Relaxed structures from a DFT study of CHCCHCO adsorbed on Rh(111)

They can include metastable forms and reference structures, such as a clean host or a free molecule. Learned potentials proposed many of the starting structures, and made any amorphous part.

A slab (C4H2ORh64), relaxed in rev-vdW-DF2 with the first 32 atoms held:
71
Lattice="10.7803 0 0 -5.3901 9.336 0 0 0 22.5" pbc="T T F"
Rh 0 1.556 6
Rh 2.695 1.556 6
Rh 5.39 1.556 6
Rh 8.085 1.556 6
Rh -1.347 3.89 6
Rh 1.347 3.89 6
Rh 4.043 3.89 6
Rh 6.738 3.89 6
Rh -2.695 6.224 6
Rh 0 6.224 6
Rh 2.695 6.224 6
Rh 5.39 6.224 6
Rh -4.043 8.558 6
Rh -1.348 8.558 6
Rh 1.348 8.558 6
Rh 4.043 8.558 6
Rh 1.347 0.778 8.2
Rh 4.043 0.778 8.2
Rh 6.738 0.778 8.2
Rh 9.433 0.778 8.2
Rh 0 3.112 8.2
Rh 2.695 3.112 8.2
Rh 5.39 3.112 8.2
Rh 8.085 3.112 8.2
Rh -1.347 5.446 8.2
Rh 1.347 5.446 8.2
Rh 4.043 5.446 8.2
Rh 6.738 5.446 8.2
Rh -2.695 7.78 8.2
Rh 0 7.78 8.2
Rh 2.695 7.78 8.2
Rh 5.39 7.78 8.2
Rh 4.043 2.325 10.344
Rh -0.018 9.318 10.349
Rh -0.001 0 10.365
Rh 2.696 0.004 10.385
Rh 8.079 0.001 10.367
Rh -1.35 2.344 10.364
Rh 1.346 2.335 10.368
Rh 6.733 2.354 10.355
Rh -2.7 4.68 10.363
Rh -0.006 4.675 10.37
Rh 2.701 4.663 10.373
Rh 5.387 4.662 10.368
Rh -1.36 7.015 10.377
Rh 1.348 6.998 10.36
Rh 4.056 6.988 10.395
Rh 6.723 6.997 10.391
Rh 5.496 1.506 12.512
Rh -0.013 1.565 12.53
Rh 8.104 1.563 12.534
Rh -1.374 3.902 12.536
Rh 1.307 3.898 12.52
Rh 2.657 6.23 12.527
Rh -2.683 6.252 12.528
Rh -0.022 6.252 12.536
Rh 1.354 8.536 12.531
Rh -4.088 8.556 12.535
Rh 4.028 8.572 12.527
Rh 2.643 1.549 12.61
Rh 3.972 3.898 12.582
Rh 6.735 3.866 12.642
Rh 5.394 6.242 12.634
Rh -1.351 8.601 12.729
C 4.379 1.896 14.084
C 3.668 0.691 14.216
C 5.392 4.196 14.163
O 5.469 5.4 14.61
C 4.43 3.218 14.651
H 3.228 0.296 15.142
H 3.764 3.512 15.473

A slab (C4H2ORh64), relaxed in rev-vdW-DF2 with the first 32 atoms held:
71
Lattice="10.7803 0 0 -5.3901 9.336 0 0 0 22.5" pbc="T T F"
Rh 0 1.556 6
Rh 2.695 1.556 6
Rh 5.39 1.556 6
Rh 8.085 1.556 6
Rh -1.347 3.89 6
Rh 1.347 3.89 6
Rh 4.043 3.89 6
Rh 6.738 3.89 6
Rh -2.695 6.224 6
Rh 0 6.224 6
Rh 2.695 6.224 6
Rh 5.39 6.224 6
Rh -4.043 8.558 6
Rh -1.348 8.558 6
Rh 1.348 8.558 6
Rh 4.043 8.558 6
Rh 1.347 0.778 8.2
Rh 4.043 0.778 8.2
Rh 6.738 0.778 8.2
Rh 9.433 0.778 8.2
Rh 0 3.112 8.2
Rh 2.695 3.112 8.2
Rh 5.39 3.112 8.2
Rh 8.085 3.112 8.2
Rh -1.347 5.446 8.2
Rh 1.347 5.446 8.2
Rh 4.043 5.446 8.2
Rh 6.738 5.446 8.2
Rh -2.695 7.78 8.2
Rh 0 7.78 8.2
Rh 2.695 7.78 8.2
Rh 5.39 7.78 8.2
Rh 5.391 0.004 10.365
Rh 8.086 0.013 10.379
Rh 10.773 0.004 10.369
Rh 1.339 2.333 10.366
Rh 4.03 2.334 10.373
Rh 6.732 2.337 10.354
Rh 9.434 2.324 10.383
Rh -0.009 4.663 10.365
Rh 2.684 4.677 10.365
Rh 5.384 4.679 10.366
Rh 8.081 4.666 10.369
Rh -1.356 7.005 10.358
Rh 1.347 7.012 10.364
Rh 4.042 7.029 10.4
Rh 6.726 7.005 10.361
Rh -2.71 9.334 10.368
Rh 2.708 1.575 12.532
Rh 5.358 1.575 12.525
Rh -1.361 3.907 12.539
Rh 1.336 3.902 12.531
Rh 4.032 3.905 12.527
Rh 6.726 3.902 12.527
Rh -2.701 6.232 12.53
Rh -0.007 6.22 12.525
Rh 2.683 6.215 12.53
Rh 5.391 6.214 12.529
Rh 1.303 8.543 12.529
Rh -1.333 8.551 12.524
Rh -0.019 1.596 12.633
Rh 8.022 1.595 12.63
Rh -3.984 8.541 12.6
Rh 3.998 8.524 12.671
C 0.933 0.335 14.184
C 10.332 0.334 14.157
C 7.939 0.864 14.507
C 3.709 9.308 14.734
H 1.564 0.616 15.034
O 7.044 1.089 15.293
H 3.65 8.595 15.566

A slab (C4H2ORh64), relaxed in rev-vdW-DF2 with the first 32 atoms held:
71
Lattice="10.7803 0 0 -5.3901 9.336 0 0 0 22.5" pbc="T T F"
Rh 0 1.556 6
Rh 2.695 1.556 6
Rh 5.39 1.556 6
Rh 8.085 1.556 6
Rh -1.347 3.89 6
Rh 1.347 3.89 6
Rh 4.043 3.89 6
Rh 6.738 3.89 6
Rh -2.695 6.224 6
Rh 0 6.224 6
Rh 2.695 6.224 6
Rh 5.39 6.224 6
Rh -4.043 8.558 6
Rh -1.348 8.558 6
Rh 1.348 8.558 6
Rh 4.043 8.558 6
Rh 1.347 0.778 8.2
Rh 4.043 0.778 8.2
Rh 6.738 0.778 8.2
Rh 9.433 0.778 8.2
Rh 0 3.112 8.2
Rh 2.695 3.112 8.2
Rh 5.39 3.112 8.2
Rh 8.085 3.112 8.2
Rh -1.347 5.446 8.2
Rh 1.347 5.446 8.2
Rh 4.043 5.446 8.2
Rh 6.738 5.446 8.2
Rh -2.695 7.78 8.2
Rh 0 7.78 8.2
Rh 2.695 7.78 8.2
Rh 5.39 7.78 8.2
Rh -0.001 0.006 10.364
Rh 2.691 0 10.355
Rh 5.382 0.005 10.368
Rh 8.079 0 10.361
Rh -1.345 2.335 10.361
Rh 1.354 2.335 10.379
Rh 4.032 2.346 10.38
Rh 6.724 2.337 10.364
Rh 0.017 4.659 10.396
Rh 2.69 4.669 10.37
Rh 5.38 4.667 10.362
Rh 8.083 4.664 10.367
Rh -1.345 6.998 10.365
Rh 1.339 6.997 10.362
Rh 4.029 6.997 10.372
Rh 6.727 7.001 10.374
Rh -0.045 1.541 12.531
Rh 5.389 1.547 12.541
Rh 8.07 1.56 12.525
Rh -1.375 3.895 12.532
Rh 6.736 3.887 12.534
Rh -2.698 6.221 12.528
Rh -0.02 6.242 12.53
Rh 5.412 6.235 12.53
Rh -4.049 8.54 12.526
Rh -1.351 8.553 12.527
Rh 1.345 8.56 12.528
Rh 4.032 8.583 12.523
Rh 2.691 1.499 12.622
Rh 4.064 3.866 12.637
Rh 2.701 6.285 12.603
Rh 1.28 3.885 12.668
C 2.742 4.112 14.155
C 3.432 5.31 14.188
C 1.968 1.783 14.483
C 1.805 3.232 14.732
H 3.99 5.714 15.039
O 1.679 0.886 15.249
H 1.163 3.541 15.566

A slab (C4H2ORh64), relaxed in rev-vdW-DF2 with the first 32 atoms held:
71
Lattice="10.7803 0 0 -5.3901 9.336 0 0 0 22.5" pbc="T T F"
Rh 0 1.556 6
Rh 2.695 1.556 6
Rh 5.39 1.556 6
Rh 8.085 1.556 6
Rh -1.347 3.89 6
Rh 1.347 3.89 6
Rh 4.043 3.89 6
Rh 6.738 3.89 6
Rh -2.695 6.224 6
Rh 0 6.224 6
Rh 2.695 6.224 6
Rh 5.39 6.224 6
Rh -4.043 8.558 6
Rh -1.348 8.558 6
Rh 1.348 8.558 6
Rh 4.043 8.558 6
Rh 1.347 0.778 8.2
Rh 4.043 0.778 8.2
Rh 6.738 0.778 8.2
Rh 9.433 0.778 8.2
Rh 0 3.112 8.2
Rh 2.695 3.112 8.2
Rh 5.39 3.112 8.2
Rh 8.085 3.112 8.2
Rh -1.347 5.446 8.2
Rh 1.347 5.446 8.2
Rh 4.043 5.446 8.2
Rh 6.738 5.446 8.2
Rh -2.695 7.78 8.2
Rh 0 7.78 8.2
Rh 2.695 7.78 8.2
Rh 5.39 7.78 8.2
Rh 8.075 -0.001 10.375
Rh 1.339 2.339 10.368
Rh 4.037 2.334 10.361
Rh 6.737 2.34 10.364
Rh 9.429 2.334 10.355
Rh -2.689 4.669 10.379
Rh -0.011 4.68 10.38
Rh 2.681 4.672 10.364
Rh 5.393 4.669 10.361
Rh -4.026 6.993 10.396
Rh -1.353 7.003 10.37
Rh 1.337 7.001 10.362
Rh 4.041 6.998 10.367
Rh -5.388 9.332 10.365
Rh -2.703 9.331 10.362
Rh -0.014 9.331 10.372
Rh 8.079 1.538 12.527
Rh -0.004 1.551 12.527
Rh 2.693 1.558 12.528
Rh 5.38 1.581 12.523
Rh 1.346 3.881 12.541
Rh 4.027 3.894 12.525
Rh 6.692 3.875 12.531
Rh 2.693 6.221 12.534
Rh 5.363 6.229 12.532
Rh -4.062 8.575 12.53
Rh 1.369 8.569 12.53
Rh 4.04 8.555 12.528
Rh -1.351 3.832 12.622
Rh 0.022 6.199 12.637
Rh -1.342 8.62 12.603
Rh -2.763 6.219 12.667
C -1.3 6.446 14.155
C -0.608 7.643 14.188
C -2.08 4.118 14.481
C -2.238 5.567 14.731
H -0.049 8.045 15.039
O 8.402 3.223 15.246
H -2.879 5.873 15.568

A slab (C4H2ORh64), relaxed in rev-vdW-DF2 with the first 32 atoms held:
71
Lattice="10.7803 0 0 -5.3901 9.336 0 0 0 22.5" pbc="T T F"
Rh 0 1.556 6
Rh 2.695 1.556 6
Rh 5.39 1.556 6
Rh 8.085 1.556 6
Rh -1.347 3.89 6
Rh 1.347 3.89 6
Rh 4.043 3.89 6
Rh 6.738 3.89 6
Rh -2.695 6.224 6
Rh 0 6.224 6
Rh 2.695 6.224 6
Rh 5.39 6.224 6
Rh -4.043 8.558 6
Rh -1.348 8.558 6
Rh 1.348 8.558 6
Rh 4.043 8.558 6
Rh 1.347 0.778 8.2
Rh 4.043 0.778 8.2
Rh 6.738 0.778 8.2
Rh 9.433 0.778 8.2
Rh 0 3.112 8.2
Rh 2.695 3.112 8.2
Rh 5.39 3.112 8.2
Rh 8.085 3.112 8.2
Rh -1.347 5.446 8.2
Rh 1.347 5.446 8.2
Rh 4.043 5.446 8.2
Rh 6.738 5.446 8.2
Rh -2.695 7.78 8.2
Rh 0 7.78 8.2
Rh 2.695 7.78 8.2
Rh 5.39 7.78 8.2
Rh 0.004 0.017 10.399
Rh 2.691 0.011 10.367
Rh 5.382 0.003 10.36
Rh 8.086 0.006 10.361
Rh -1.334 2.336 10.389
Rh 1.352 2.337 10.372
Rh 4.037 2.333 10.359
Rh 6.734 2.337 10.361
Rh -0.008 4.663 10.353
Rh 2.687 4.659 10.376
Rh 5.378 4.668 10.364
Rh 8.079 4.671 10.358
Rh -4.049 7.021 10.386
Rh -1.349 7.003 10.365
Rh 1.335 6.994 10.368
Rh 4.034 7.009 10.362
Rh 8.033 1.549 12.531
Rh 5.363 1.555 12.53
Rh 4.03 3.877 12.531
Rh 6.713 3.887 12.531
Rh -2.725 6.218 12.513
Rh 2.702 6.236 12.526
Rh 5.368 6.211 12.522
Rh -1.322 8.545 12.521
Rh 4.004 8.549 12.527
Rh 1.342 8.559 12.521
Rh -0.06 1.538 12.643
Rh 2.699 1.539 12.627
Rh -1.432 3.913 12.606
Rh 1.38 3.949 12.622
Rh -0.021 6.249 12.561
Rh -4.032 8.496 12.586
C -0.182 4.328 14.141
C 1.566 0.928 14.205
C 0.429 3.089 14.158
O -3.71 9.06 14.625
C 0.574 1.828 14.76
H -0.256 5.032 14.978
H -0.048 1.498 15.599
